Relaxed structures from a DFT study of iPrOH adsorbed on amorphous Al2O3 with 7.2 F per nm²

They can include metastable forms and reference structures, such as a clean host or a free molecule. Learned potentials proposed many of the starting structures, and made any amorphous part.

A slab (Al36C3F8H14O54), relaxed in r2SCAN+rVV10 with the first 52 atoms held:
115
Lattice="10.3634 0 0 -0.0736 10.699 0 0 0 32" pbc="T T F"
H 0.559 4.656 5
H 9.607 0.713 5.199
H 5.632 10.403 5.731
O 0.467 5.129 5.829
O 9.748 10.666 5.761
H 9.216 6.821 6.071
O 5.081 10.394 6.52
H 5.85 3.325 6.611
H 1.074 0.032 6.696
O 8.667 6.339 6.703
O 9.895 2.857 6.856
O 7.309 9.059 6.923
O 7.394 1.112 7.008
O 5.21 2.731 7.013
O 2.407 3.369 7.13
Al 9.449 4.684 7.081
Al 1.776 5.05 7.104
O 2.843 6.349 7.106
Al 8.641 10.293 7.097
O 1.708 0.529 7.281
Al 1.059 2.227 7.485
Al 5.694 1.061 7.626
O 7.882 4.029 7.639
O 9.609 8.793 7.656
Al 8.473 2.212 7.85
Al 5.698 9.097 7.78
Al 8.071 7.673 7.858
O 3.776 9.044 8.201
Al 3.864 3.176 8.336
O 0.419 4.942 8.326
O 9.387 0.712 8.424
Al 3.141 7.388 8.432
O 4.031 1.361 8.509
O 6.329 7.542 8.528
Al 2.936 10.63 8.5
O 5.972 10.427 8.972
Al 6.879 4.149 9.114
O 0.801 2.328 9.245
O 5.134 4.168 9.174
Al 10.305 8.272 9.16
O 1.593 7.613 9.329
O 9.011 7.104 9.36
O 7.605 2.534 9.503
O 2.728 4.054 9.619
Al 0.226 0.58 9.739
O 4.096 6.629 9.674
Al 0.954 4.024 9.782
O 1.936 10.629 9.955
O 7.274 5.504 10.122
Al 5.875 6.843 10.183
O 9.971 9.604 10.252
Al 4.009 4.947 10.604
Al 8.877 5.941 10.708
Al 5.889 10.096 10.682
O 10.068 4.603 10.89
Al 8.129 1.846 11.046
Al 1.993 7.236 11.042
O 9.807 1.266 11.229
O 6.34 8.382 11.207
O 7.006 0.57 11.47
O 2.49 5.625 11.536
O 5.22 5.712 11.639
O 0.313 7.437 11.654
Al 2.599 10.431 11.685
O 4.456 10.554 11.659
Al 10.081 9.138 11.903
O 2.775 8.527 11.982
O 8.042 3.244 12.114
O 2.291 1.431 12.326
O 5.208 2.501 12.309
O 8.617 5.909 12.526
O 0.903 10.181 12.591
Al 9.54 4.287 12.72
Al 0.442 1.2 12.754
Al 5.742 0.698 12.935
F 0.404 3 12.946
Al 7.06 8.49 12.947
O 8.843 8.52 12.945
Al 3.606 2.327 13.059
Al 6.63 3.175 13.199
Al 2.264 5.216 13.275
Al 9.966 6.954 13.34
Al 5.153 5.962 13.369
O 0.555 5.43 13.475
O 3.191 3.858 13.624
Al 2.769 8.13 13.721
O 6.601 9.999 13.678
O 6.489 7.068 13.805
O 3.482 6.512 13.857
O 6.158 4.646 14.018
F 4.261 1.02 14.056
O 9.51 1.159 14.054
O 6.809 1.687 14.083
F 1.07 7.872 14.151
O 8.714 4.09 14.406
Al 7.656 5.649 14.399
Al 7.904 0.4 14.664
F 3.45 9.266 14.683
F 9.033 6.744 14.858
Al 9.411 2.629 15.143
F 8.186 9.905 15.784
F 0.503 2.942 15.863
F 8.283 1.808 16.145
H 5.278 7.715 16.13
O 7.157 5.766 16.232
H 6.468 5.152 16.517
H 7.706 7.722 16.482
C 7.102 7.016 17.049
C 5.673 7.493 17.12
H 5.031 6.758 17.617
H 5.634 8.416 17.701
H 8.743 6.335 18.261
C 7.731 6.718 18.386
H 7.141 5.987 18.946
H 7.779 7.637 18.973

A slab (Al36C3F8H14O54), relaxed in r2SCAN+rVV10 with the first 52 atoms held:
115
Lattice="10.3634 0 0 -0.0736 10.699 0 0 0 32" pbc="T T F"
H 0.559 4.656 5
H 9.607 0.713 5.199
H 5.632 10.403 5.731
O 0.467 5.129 5.829
O 9.748 10.666 5.761
H 9.216 6.821 6.071
O 5.081 10.394 6.52
H 5.85 3.325 6.611
H 1.074 0.032 6.696
O 8.667 6.339 6.703
O 9.895 2.857 6.856
O 7.309 9.059 6.923
O 7.394 1.112 7.008
O 5.21 2.731 7.013
O 2.407 3.369 7.13
Al 9.449 4.684 7.081
Al 1.776 5.05 7.104
O 2.843 6.349 7.106
Al 8.641 10.293 7.097
O 1.708 0.529 7.281
Al 1.059 2.227 7.485
Al 5.694 1.061 7.626
O 7.882 4.029 7.639
O 9.609 8.793 7.656
Al 8.473 2.212 7.85
Al 5.698 9.097 7.78
Al 8.071 7.673 7.858
O 3.776 9.044 8.201
Al 3.864 3.176 8.336
O 0.419 4.942 8.326
O 9.387 0.712 8.424
Al 3.141 7.388 8.432
O 4.031 1.361 8.509
O 6.329 7.542 8.528
Al 2.936 10.63 8.5
O 5.972 10.427 8.972
Al 6.879 4.149 9.114
O 0.801 2.328 9.245
O 5.134 4.168 9.174
Al 10.305 8.272 9.16
O 1.593 7.613 9.329
O 9.011 7.104 9.36
O 7.605 2.534 9.503
O 2.728 4.054 9.619
Al 0.226 0.58 9.739
O 4.096 6.629 9.674
Al 0.954 4.024 9.782
O 1.936 10.629 9.955
O 7.274 5.504 10.122
Al 5.875 6.843 10.183
O 9.971 9.604 10.252
Al 4.009 4.947 10.604
Al 8.874 5.947 10.698
Al 5.903 10.088 10.685
O 10.065 4.613 10.871
Al 8.138 1.838 11.035
Al 1.988 7.248 11.043
O 9.81 1.251 11.241
O 6.35 8.365 11.21
O 7.03 0.551 11.48
O 2.482 5.637 11.52
O 5.217 5.713 11.645
O 0.313 7.456 11.659
Al 2.604 10.43 11.694
O 4.472 10.542 11.668
Al 10.082 9.15 11.907
O 2.769 8.537 11.984
O 8.057 3.234 12.094
O 2.319 1.425 12.348
O 5.255 2.456 12.327
O 8.627 5.938 12.5
O 0.896 10.196 12.606
Al 9.553 4.299 12.684
Al 0.459 1.22 12.771
Al 5.746 0.686 12.943
F 0.43 3.013 12.858
Al 7.06 8.422 12.942
O 8.847 8.547 12.974
Al 3.64 2.326 13.064
Al 6.677 3.148 13.208
Al 2.273 5.226 13.258
Al 9.968 6.954 13.342
Al 5.146 5.911 13.389
O 3.275 3.901 13.536
O 0.567 5.439 13.461
Al 2.771 8.132 13.725
O 6.623 9.954 13.654
O 6.491 7.026 13.849
O 3.48 6.517 13.855
O 6.184 4.611 14.001
F 4.291 1.024 14.078
O 9.517 1.199 14.111
O 6.861 1.662 14.114
F 1.068 7.877 14.158
O 8.767 4.107 14.334
Al 7.66 5.61 14.436
Al 7.936 0.326 14.505
F 3.437 9.303 14.653
F 9.017 6.749 14.86
Al 9.491 2.714 15.175
F 0.724 2.957 15.578
F 8.15 10.262 15.944
O 7.325 5.322 16.293
H 7.273 7.989 16.445
F 8.448 2.581 16.489
H 7.5 4.379 16.484
H 8.86 6.278 17.314
C 7.785 6.137 17.446
C 7.06 7.455 17.369
H 5.983 7.303 17.457
H 7.39 8.096 18.187
H 8 4.375 18.679
C 7.498 5.345 18.698
H 6.424 5.187 18.814
H 7.862 5.895 19.566

A slab (Al36C3F8H14O54), relaxed in r2SCAN+rVV10 with the first 52 atoms held:
115
Lattice="10.3634 0 0 -0.0736 10.699 0 0 0 32" pbc="T T F"
H 0.559 4.656 5
H 9.607 0.713 5.199
H 5.632 10.403 5.731
O 0.467 5.129 5.829
O 9.748 10.666 5.761
H 9.216 6.821 6.071
O 5.081 10.394 6.52
H 5.85 3.325 6.611
H 1.074 0.032 6.696
O 8.667 6.339 6.703
O 9.895 2.857 6.856
O 7.309 9.059 6.923
O 7.394 1.112 7.008
O 5.21 2.731 7.013
O 2.407 3.369 7.13
Al 9.449 4.684 7.081
Al 1.776 5.05 7.104
O 2.843 6.349 7.106
Al 8.641 10.293 7.097
O 1.708 0.529 7.281
Al 1.059 2.227 7.485
Al 5.694 1.061 7.626
O 7.882 4.029 7.639
O 9.609 8.793 7.656
Al 8.473 2.212 7.85
Al 5.698 9.097 7.78
Al 8.071 7.673 7.858
O 3.776 9.044 8.201
Al 3.864 3.176 8.336
O 0.419 4.942 8.326
O 9.387 0.712 8.424
Al 3.141 7.388 8.432
O 4.031 1.361 8.509
O 6.329 7.542 8.528
Al 2.936 10.63 8.5
O 5.972 10.427 8.972
Al 6.879 4.149 9.114
O 0.801 2.328 9.245
O 5.134 4.168 9.174
Al 10.305 8.272 9.16
O 1.593 7.613 9.329
O 9.011 7.104 9.36
O 7.605 2.534 9.503
O 2.728 4.054 9.619
Al 0.226 0.58 9.739
O 4.096 6.629 9.674
Al 0.954 4.024 9.782
O 1.936 10.629 9.955
O 7.274 5.504 10.122
Al 5.875 6.843 10.183
O 9.971 9.604 10.252
Al 4.009 4.947 10.604
Al 8.877 5.944 10.71
Al 5.891 10.094 10.682
O 10.069 4.604 10.891
Al 8.132 1.844 11.043
Al 1.99 7.233 11.042
O 9.809 1.267 11.229
O 6.342 8.38 11.209
O 7.006 0.571 11.469
O 2.488 5.622 11.537
O 5.216 5.716 11.64
O 0.309 7.433 11.654
Al 2.599 10.427 11.686
O 4.457 10.551 11.661
Al 10.079 9.136 11.902
O 2.771 8.524 11.98
O 8.047 3.242 12.109
O 2.293 1.429 12.328
O 5.205 2.498 12.304
O 8.615 5.908 12.529
O 0.902 10.18 12.59
Al 9.544 4.286 12.718
Al 0.445 1.198 12.752
Al 5.739 0.697 12.934
F 0.409 2.999 12.947
O 8.842 8.52 12.945
Al 7.058 8.485 12.954
Al 3.605 2.329 13.06
Al 6.63 3.171 13.185
Al 2.264 5.218 13.277
Al 9.962 6.956 13.347
Al 5.153 5.965 13.372
O 0.554 5.432 13.478
O 3.191 3.859 13.63
Al 2.766 8.132 13.721
O 6.603 10.001 13.672
O 6.49 7.064 13.812
O 3.479 6.514 13.858
O 6.163 4.642 13.995
F 4.266 1.028 14.061
O 9.513 1.16 14.054
O 6.812 1.69 14.084
F 1.066 7.872 14.152
O 8.723 4.087 14.4
Al 7.654 5.64 14.384
Al 7.906 0.393 14.648
F 3.425 9.295 14.663
F 9.018 6.753 14.863
Al 9.422 2.628 15.136
F 8.201 9.93 15.786
F 0.505 2.955 15.872
F 8.291 1.849 16.16
O 7.192 5.693 16.224
H 6.664 3.736 16.372
H 4.604 5.083 16.476
H 7.536 6.406 16.775
C 6.624 4.596 17.04
C 5.194 4.937 17.381
H 4.747 4.117 17.943
H 8.547 4.17 17.923
H 5.142 5.841 17.991
C 7.522 4.374 18.232
H 7.166 3.515 18.8
H 7.513 5.245 18.895

A slab (Al36C3F8H14O54), relaxed in r2SCAN+rVV10 with the first 52 atoms held:
115
Lattice="10.3634 0 0 -0.0736 10.699 0 0 0 32" pbc="T T F"
H 0.559 4.656 5
H 9.607 0.713 5.199
H 5.632 10.403 5.731
O 0.467 5.129 5.829
O 9.748 10.666 5.761
H 9.216 6.821 6.071
O 5.081 10.394 6.52
H 5.85 3.325 6.611
H 1.074 0.032 6.696
O 8.667 6.339 6.703
O 9.895 2.857 6.856
O 7.309 9.059 6.923
O 7.394 1.112 7.008
O 5.21 2.731 7.013
O 2.407 3.369 7.13
Al 9.449 4.684 7.081
Al 1.776 5.05 7.104
O 2.843 6.349 7.106
Al 8.641 10.293 7.097
O 1.708 0.529 7.281
Al 1.059 2.227 7.485
Al 5.694 1.061 7.626
O 7.882 4.029 7.639
O 9.609 8.793 7.656
Al 8.473 2.212 7.85
Al 5.698 9.097 7.78
Al 8.071 7.673 7.858
O 3.776 9.044 8.201
Al 3.864 3.176 8.336
O 0.419 4.942 8.326
O 9.387 0.712 8.424
Al 3.141 7.388 8.432
O 4.031 1.361 8.509
O 6.329 7.542 8.528
Al 2.936 10.63 8.5
O 5.972 10.427 8.972
Al 6.879 4.149 9.114
O 0.801 2.328 9.245
O 5.134 4.168 9.174
Al 10.305 8.272 9.16
O 1.593 7.613 9.329
O 9.011 7.104 9.36
O 7.605 2.534 9.503
O 2.728 4.054 9.619
Al 0.226 0.58 9.739
O 4.096 6.629 9.674
Al 0.954 4.024 9.782
O 1.936 10.629 9.955
O 7.274 5.504 10.122
Al 5.875 6.843 10.183
O 9.971 9.604 10.252
Al 4.009 4.947 10.604
Al 8.875 5.944 10.701
Al 5.9 10.092 10.684
O 10.066 4.61 10.877
Al 8.137 1.841 11.038
Al 1.991 7.245 11.042
O 9.811 1.255 11.239
O 6.347 8.369 11.205
O 7.026 0.556 11.476
O 2.482 5.633 11.523
O 5.217 5.709 11.645
O 0.314 7.451 11.656
Al 2.604 10.431 11.692
O 4.469 10.547 11.666
Al 10.083 9.148 11.905
O 2.772 8.534 11.982
O 8.057 3.234 12.104
O 2.316 1.426 12.346
O 5.254 2.463 12.335
O 8.624 5.927 12.509
O 0.899 10.193 12.601
Al 9.552 4.292 12.697
Al 0.456 1.214 12.769
Al 5.748 0.689 12.944
F 0.428 3.01 12.877
Al 7.058 8.436 12.936
O 8.845 8.54 12.959
Al 3.637 2.325 13.066
Al 6.677 3.148 13.222
Al 2.271 5.224 13.262
Al 9.971 6.956 13.337
Al 5.144 5.918 13.387
O 0.564 5.437 13.467
O 3.263 3.894 13.553
Al 2.771 8.133 13.723
O 6.618 9.962 13.651
O 6.488 7.033 13.825
O 3.478 6.516 13.855
O 6.178 4.616 14.015
F 4.287 1.024 14.078
O 9.519 1.187 14.098
O 6.857 1.659 14.119
F 1.068 7.876 14.154
O 8.751 4.104 14.357
Al 7.663 5.629 14.403
Al 7.936 0.323 14.531
F 3.432 9.303 14.654
F 9.018 6.759 14.849
Al 9.468 2.69 15.175
F 0.679 2.987 15.626
F 8.181 10.132 15.89
O 7.236 5.506 16.258
F 8.412 2.328 16.423
H 7.05 4.586 16.503
H 9.862 5.457 16.861
H 8.079 7.189 17.02
C 7.899 6.185 17.401
C 9.193 5.473 17.721
H 9.001 4.444 18.035
H 5.989 6.707 18.25
H 9.698 5.989 18.538
C 6.914 6.214 18.544
H 6.688 5.201 18.888
H 7.346 6.762 19.382
